Relaxed structures from a DFT study of an O vacancy in a stack of amorphous HfO2 between W(110) electrodes

They can include metastable forms and reference structures, such as a clean host or a free molecule. Learned potentials proposed many of the starting structures, and made any amorphous part.

A periodic cell (Hf52O103W80), relaxed in r2SCAN:
235
Lattice="10.3903 0 0 -0.9665 10.9352 0 0.1414 0.2053 28.308" pbc="T T T"
W 2.571 1.832 0.138
W -0.097 2.608 0.149
W 4.929 3.886 0.101
W 7.388 5.844 0.133
W 1.804 10.075 0.114
W 7.896 0.429 0.154
W 5.182 1.159 0.187
W 4.444 9.389 0.164
W 3.477 5.623 2.249
W 0.815 6.302 2.19
W 5.888 7.644 2.238
W 0.547 9.032 2.203
W 3.96 0.146 2.343
W 1.301 0.824 2.304
W 9.029 1.495 2.299
W 6.401 2.202 2.309
W 3.738 2.894 2.312
W 1.057 3.565 2.288
W 8.798 4.232 2.303
W 6.129 4.911 2.266
W 8.572 6.976 2.251
W 3.208 8.32 2.277
W 8.31 9.68 2.26
W 5.657 10.374 2.315
W 7.839 0.481 4.53
W 5.171 1.169 4.55
W 2.503 1.858 4.541
W -0.135 2.522 4.54
W 7.588 3.217 4.535
W 4.935 3.897 4.541
W 2.269 4.591 4.509
W -0.385 5.259 4.513
W 7.34 5.945 4.491
W 4.69 6.62 4.506
W 2.013 7.323 4.505
W -0.635 7.995 4.491
W 7.102 8.672 4.493
W 4.437 9.354 4.511
W 1.768 10.051 4.532
W -0.872 10.729 4.53
W 8.804 4.225 6.725
W 0.822 6.308 6.738
W 8.524 6.969 6.71
W 5.883 7.63 6.71
W 5.658 10.377 6.708
W 3.93 0.163 6.763
W 1.304 0.835 6.815
W 9.026 1.517 6.806
W 6.404 2.179 6.818
W 3.731 2.883 6.805
W 1.096 3.543 6.773
W 6.149 4.895 6.814
W 3.469 5.618 6.779
W 3.2 8.324 6.757
W 0.577 9.026 6.781
W 8.3 9.719 6.761
W 4.502 9.392 8.823
W 5.187 1.093 8.923
W 2.278 4.722 8.942
W -0.395 5.267 8.87
W 7.313 5.863 8.921
W 9.62 7.884 8.887
W 7.043 8.688 8.906
W -0.051 2.638 9.001
W 4.849 3.871 9.047
W 4.673 6.589 8.997
W 1.782 10.08 9.039
W -0.827 10.768 8.973
W 7.815 0.428 9.089
W 2.034 7.366 9.081
W 2.548 1.8 9.179
W 7.652 3.224 9.174
O 4.308 2.141 10.499
O 8.22 8.429 10.617
O 1.797 8.756 10.738
O 1.118 2.311 10.831
O 8.004 0.4 11.131
O 7.598 2.975 11.162
O -0.747 10.863 11.258
Hf -0.231 8.836 11.39
Hf 3.811 9.114 11.533
Hf 9.4 1.849 11.562
Hf 0.448 5.26 11.621
Hf 6.047 1.675 11.742
Hf 5.429 5.782 11.892
Hf 6.912 9.363 12.03
Hf 1.951 0.915 12.23
O 2.343 5.332 12.172
O 7.283 5.597 12.221
O 5.539 7.88 12.163
O 5.101 10.494 12.324
O -0.038 7.044 12.358
O 5.439 3.693 12.521
O 9.735 3.75 12.511
O 2.592 10.602 12.458
O 3.041 8.01 13.092
O 8.78 8.817 13.082
O 7.543 1.887 13.319
O 0.084 1.428 13.401
O 2.448 2.5 13.382
Hf 7.647 3.975 13.438
O 0.52 10.201 13.6
O 5.063 1.513 13.765
O 4.555 5.645 13.938
O 7.079 10.28 13.855
O 0.478 5.357 14.041
Hf 2.468 6.202 13.981
Hf 2.323 9.479 14.245
Hf 4.227 3.274 14.281
Hf 9.575 7.19 14.311
Hf 0.641 3.358 14.377
Hf 9.034 10.55 14.436
Hf 6.584 0.531 14.651
O 8.169 5.791 14.715
O 1.182 7.719 14.749
O 9.025 3.407 14.956
O 6.229 3.818 15.044
O 2.51 4.384 15.085
O 4.208 9.986 15.133
O 9.093 8.845 15.619
Hf 5.442 6.101 15.799
O 3.482 7.185 15.814
O 6.132 8.024 15.909
O 8.642 0.302 15.979
O 0.829 0.686 16.082
O 3.47 2.138 16.079
O 1.815 9.582 16.264
O -0.308 6.509 16.367
O 6.355 1.418 16.525
O 0.483 3.599 16.501
Hf 9.034 4.833 16.452
O 4.521 4.479 16.693
Hf 4.298 8.798 16.839
Hf 1.331 7.578 16.929
O 7.018 5.308 17.015
Hf 7.592 9.142 16.954
Hf 2.657 0.63 17.106
Hf 6.203 3.342 17.157
Hf 2.533 3.958 17.206
Hf 9.756 1.415 17.273
O 8.381 3.004 17.563
O 2.047 5.868 17.777
O 5.83 9.762 17.784
O 3.404 10.587 17.805
O 5.081 6.825 17.965
O 1.88 2.264 18.145
O 7.842 7.74 18.304
O 8.45 10.528 18.285
O 2.979 8.197 18.433
Hf 6.029 0.588 18.459
O 5.133 2.383 18.634
O 0.426 8.215 18.561
O 8.998 5.41 18.74
Hf 6.704 6.115 18.987
O 3.468 4.326 19.124
O 1.245 11.046 19.155
O 9.897 1.734 19.386
O 6.741 4.097 19.372
Hf 3.373 6.356 19.44
Hf 9.422 7.364 19.614
Hf 8.924 3.599 19.661
Hf 2.636 9.728 19.749
O 7.438 1.007 19.823
O 0.653 3.847 19.926
Hf 1.584 1.924 20.154
O 4.196 10.886 20.221
Hf 8.184 10.851 20.313
Hf 4.858 3.611 20.409
O 5.159 5.918 20.442
O 9.131 9.074 20.679
O 7.536 6.885 20.774
O 3.434 2.106 20.986
O 3.936 8.29 21.047
O 2.33 5.97 21.052
O -0.233 6.525 21.246
O 6.539 9.673 21.332
O 0.584 0.425 21.365
O 9.019 4.293 21.469
O 1.641 9.468 21.496
Hf 6.481 0.617 21.709
O 6.168 2.604 21.727
Hf 0.872 4.856 21.686
Hf 5.773 7.774 21.758
O 8.545 1.135 22.098
O 1.301 2.81 22.24
O 4.226 4.07 22.41
Hf -0.223 9.346 22.399
O 4.674 0.219 22.749
Hf 8.529 5.934 22.67
Hf 10.261 1.486 23.033
O 6.471 6.148 22.993
Hf 3.114 9.245 22.996
Hf 3.484 2.177 23.126
O 9.248 7.784 23.265
Hf 5.981 4.089 23.453
O 4.966 8.496 23.499
O 0.02 5.306 23.616
O 7.951 4.081 23.717
O 9.17 10.519 23.759
O 1.162 8.793 23.87
O 2.088 0.972 24.124
O 5.292 2.293 24.306
O 10.174 2.542 24.719
O 2.836 3.498 24.732
Hf 0.239 7.086 24.822
O 2.141 6.48 24.86
O 6.355 10.871 24.908
O 3.142 9.681 24.98
O 8.63 6.149 25.101
O 5.482 4.848 25.233
Hf 9.143 4.162 25.424
Hf 1.148 10.175 25.615
Hf 3.491 5.331 25.676
Hf 5.006 9.205 25.663
Hf 8.222 10.151 25.682
Hf 6.428 1.52 25.821
O 7.031 8.486 25.807
Hf 1.558 2.35 25.85
Hf 6.723 6.446 25.893
O -0.485 8.822 25.877
O 4.728 7.131 26.016
O 7.682 3.04 26.148
O 0.446 0.397 26.193
O 2.879 0.869 26.706
O 0.476 4.133 26.694
O 4.469 10.963 26.793
O 0.474 6.885 27.007
W -0.529 8.301 28.183
W 7.743 3.354 28.254
W 2.505 4.679 28.303
W -0.259 5.447 28.298
W 4.753 6.914 28.254
W 2.155 7.5 28.287
W 7.215 8.823 28.288
W -0.768 11.055 28.288

A periodic cell (Hf52O103W80), relaxed in r2SCAN:
235
Lattice="10.3903 0 0 -0.9665 10.9352 0 0.1414 0.2053 28.308" pbc="T T T"
W 7.881 0.421 0.124
W 2.553 1.822 0.124
W -0.118 2.603 0.13
W 4.907 3.878 0.077
W 7.366 5.84 0.113
W 4.424 9.38 0.147
W 1.785 10.066 0.095
W 5.161 1.152 0.166
W 6.107 4.901 2.239
W 3.453 5.615 2.22
W 0.793 6.292 2.165
W 8.549 6.971 2.226
W 5.865 7.635 2.213
W 0.525 9.024 2.179
W 8.286 9.672 2.234
W 3.938 0.138 2.321
W 1.278 0.814 2.283
W 9.006 1.487 2.276
W 6.379 2.189 2.28
W 3.715 2.886 2.287
W 1.037 3.555 2.265
W 8.773 4.223 2.278
W 3.184 8.312 2.253
W 5.637 10.364 2.288
W 7.814 0.471 4.504
W 5.148 1.158 4.522
W 2.479 1.846 4.517
W -0.161 2.509 4.511
W 7.564 3.205 4.508
W 4.907 3.886 4.507
W 2.245 4.578 4.478
W -0.409 5.249 4.479
W 7.313 5.935 4.46
W 4.663 6.61 4.473
W 1.99 7.315 4.473
W -0.662 7.988 4.461
W 7.076 8.664 4.465
W 4.414 9.346 4.483
W 1.743 10.043 4.507
W -0.896 10.718 4.504
W 3.904 0.15 6.739
W 1.074 3.535 6.743
W 8.774 4.207 6.682
W 0.796 6.301 6.687
W 8.501 6.968 6.671
W 5.853 7.62 6.677
W 3.175 8.314 6.725
W 8.272 9.708 6.735
W 5.634 10.364 6.682
W 1.277 0.825 6.794
W 9.005 1.502 6.779
W 6.377 2.164 6.788
W 3.707 2.869 6.775
W 6.116 4.885 6.762
W 3.439 5.607 6.75
W 0.553 9.019 6.754
W -0.4 5.275 8.793
W 4.476 9.369 8.786
W 5.164 1.075 8.894
W 2.23 4.691 8.898
W 7.247 5.843 8.853
W 9.593 7.89 8.865
W 7.025 8.668 8.89
W -0.08 2.633 8.978
W 4.826 3.858 9.011
W 4.645 6.585 8.951
W 1.753 10.06 9.007
W -0.856 10.741 8.956
W 7.794 0.399 9.07
W 2.52 1.784 9.144
W 7.622 3.198 9.122
W 1.994 7.341 9.054
O 4.33 2.165 10.471
O 8.176 8.376 10.64
O 1.769 8.679 10.723
O 1.091 2.255 10.777
O 7.982 0.363 11.115
O 7.547 2.918 11.093
O -0.77 10.839 11.245
Hf 9.237 5.445 11.411
Hf -0.242 8.832 11.376
Hf 3.778 9.066 11.498
Hf 9.365 1.831 11.553
Hf 6.033 1.606 11.733
Hf 5.2 5.722 11.884
O 5.533 7.797 12.122
Hf 6.878 9.331 12.063
Hf 1.928 0.944 12.221
O 7.378 5.512 12.153
O 5.072 10.427 12.244
O 3.226 5.519 12.259
O -0.266 6.971 12.301
O 2.553 10.597 12.379
O 9.572 3.771 12.513
O 5.519 3.689 12.598
O 8.794 8.872 13.103
O 3.101 8.094 13.16
O 7.585 1.844 13.27
O 0.078 1.459 13.366
O 2.463 2.527 13.372
Hf 7.576 3.899 13.559
O 0.529 10.277 13.641
O 5.065 1.465 13.721
O 7.018 10.278 13.891
O 0.65 5.409 13.99
Hf 2.616 6.211 13.979
O 4.81 5.61 14.178
Hf 2.335 9.56 14.238
Hf 4.27 3.271 14.321
Hf 0.682 3.454 14.299
Hf 9.635 7.208 14.342
Hf 9.016 10.571 14.437
Hf 6.614 0.631 14.728
O 8.239 5.754 14.705
O 1.205 7.781 14.71
O 9.069 3.381 14.973
O 6.296 3.45 15.125
O 2.606 4.389 15.091
O 4.227 10.077 15.152
O 9.075 8.857 15.631
O 3.483 7.222 15.869
O 8.668 0.339 15.983
Hf 5.434 6.195 15.979
O 6.111 8.108 15.951
O 0.853 0.645 16.111
O 3.508 2.114 16.092
O 1.902 9.582 16.289
O 0.548 3.651 16.449
O -0.258 6.505 16.357
Hf 9.081 4.82 16.458
O 6.403 1.343 16.668
O 4.581 4.436 16.738
Hf 4.267 8.909 16.837
Hf 1.385 7.572 16.912
O 7.045 5.285 17.012
Hf 7.591 9.165 16.986
Hf 2.669 0.633 17.127
Hf 6.231 3.305 17.223
Hf 2.566 3.958 17.206
Hf 9.802 1.419 17.29
O 8.443 3.014 17.583
O 2.091 5.868 17.785
O 5.82 9.735 17.875
O 3.412 10.618 17.87
O 1.85 2.266 18.135
O 5.105 6.802 18.05
O 7.862 7.732 18.303
O 8.432 10.554 18.308
O 0.458 8.211 18.543
O 3.003 8.203 18.45
Hf 6.057 0.567 18.566
O 5.141 2.362 18.701
O 9.016 5.417 18.753
Hf 6.746 6.091 19.03
O 3.471 4.315 19.152
O 1.255 11.056 19.177
O 9.916 1.733 19.42
O 6.772 4.075 19.392
Hf 3.402 6.358 19.466
Hf 9.456 7.372 19.601
Hf 8.954 3.597 19.676
Hf 2.646 9.724 19.765
O 7.457 1.032 19.909
O 0.669 3.858 19.931
Hf 1.599 1.93 20.164
O 4.209 10.855 20.308
Hf 8.197 10.863 20.348
Hf 4.866 3.605 20.432
O 5.187 5.881 20.479
O 9.14 9.076 20.665
O 7.554 6.885 20.793
O 3.443 2.096 21.009
O 2.349 5.968 21.077
O 3.949 8.257 21.053
O -0.213 6.544 21.25
O 0.604 0.418 21.378
O 6.559 9.67 21.371
O 9.033 4.305 21.477
O 1.648 9.45 21.503
Hf 0.882 4.864 21.695
Hf 6.504 0.607 21.794
O 6.169 2.592 21.767
Hf 5.785 7.769 21.774
O 8.57 1.13 22.155
O 1.308 2.816 22.241
O 4.227 4.064 22.433
Hf -0.221 9.328 22.391
Hf 8.533 5.936 22.674
O 4.665 0.214 22.799
O 6.478 6.158 23.022
Hf 3.11 9.232 23.005
Hf 10.304 1.477 23.056
Hf 3.498 2.168 23.135
O 9.237 7.783 23.271
Hf 5.988 4.081 23.463
O 4.964 8.495 23.507
O 0.023 5.309 23.621
O 7.959 4.09 23.722
O 9.187 10.497 23.763
O 1.155 8.783 23.869
O 2.068 0.973 24.118
O 5.3 2.29 24.321
O 10.174 2.55 24.728
O 2.835 3.491 24.734
O 2.141 6.481 24.849
Hf 0.236 7.081 24.82
O 6.338 10.854 24.858
O 3.122 9.654 24.989
O 8.633 6.152 25.107
O 5.474 4.839 25.238
Hf 9.145 4.165 25.432
Hf 1.126 10.167 25.603
Hf 3.485 5.326 25.662
Hf 4.994 9.197 25.652
Hf 8.208 10.147 25.66
Hf 6.445 1.5 25.816
Hf 1.556 2.348 25.848
O 7.022 8.486 25.818
Hf 6.716 6.439 25.874
O -0.501 8.815 25.877
O 4.72 7.125 26.002
O 7.664 3.053 26.131
O 0.43 0.393 26.182
O 2.868 0.855 26.694
O 0.5 4.15 26.698
O 4.46 10.954 26.775
O 0.465 6.88 26.996
W 7.727 3.348 28.228
W 4.734 6.904 28.234
W -0.548 8.297 28.162
W 2.474 4.663 28.272
W -0.281 5.445 28.284
W 2.137 7.499 28.265
W 7.194 8.817 28.258
W -0.787 11.051 28.268
